Relaxed surfaces of ZrTa5C5 (C2/m)

Miller indices refer to the conventional cell with roughly a = 10.0 Å, b = 4.5 Å, c = 6.3 Å, beta = 108.4°. A slab's termination, or an adsorbate's site, needn't be the most stable one. Unless it was free, the lattice is the bulk crystal's, which may come from another functional.

A (010) slab with O added as an adsorbate (C20OTa20Zr4), relaxed in RPBE with the first 22 atoms held:
45
Lattice="6.3477 0 0 -3.1486 9.5295 0 0 0 21.8219" pbc="T T F"
C 4.74 1.693 6.134
C 1.6 4.765 6.103
C -1.541 7.837 6.134
C 1.63 1.638 6.231
C 1.569 7.892 6.231
Zr 0 0 6.254
Ta 3.174 0 6.412
Ta 0.083 3.11 6.404
Ta 3.132 3.109 6.429
Ta 0.067 6.421 6.429
Ta 3.116 6.419 6.404
C 0 0 8.477
C -0.009 3.112 8.519
C 3.213 3.155 8.538
Ta -1.574 4.765 8.517
C -0.014 6.375 8.538
C 3.208 6.418 8.519
Ta 1.606 1.579 8.566
Ta 4.775 1.576 8.564
Zr 1.6 4.765 8.575
Ta -1.576 7.954 8.564
Ta 1.593 7.95 8.566
Zr 0 0 10.735
Ta 3.173 0 10.778
C 4.734 1.609 10.772
C 1.613 1.654 10.805
Ta -0.011 3.199 10.753
Ta 3.179 3.215 10.75
Ta 0.02 6.314 10.75
Ta 3.209 6.33 10.753
C -1.535 7.92 10.772
C 1.586 7.876 10.805
C 1.599 4.765 10.851
Ta 1.518 1.666 12.897
Ta 4.808 1.678 12.858
Ta -1.575 4.765 12.922
Ta -1.609 7.852 12.857
Ta 1.682 7.863 12.898
O 3.171 0.001 13.043
C -0.026 3.137 13.107
Zr 1.599 4.765 13.077
C 3.224 6.393 13.107
C 6.347 0 13.191
C 3.212 3.096 13.179
C -0.013 6.434 13.18
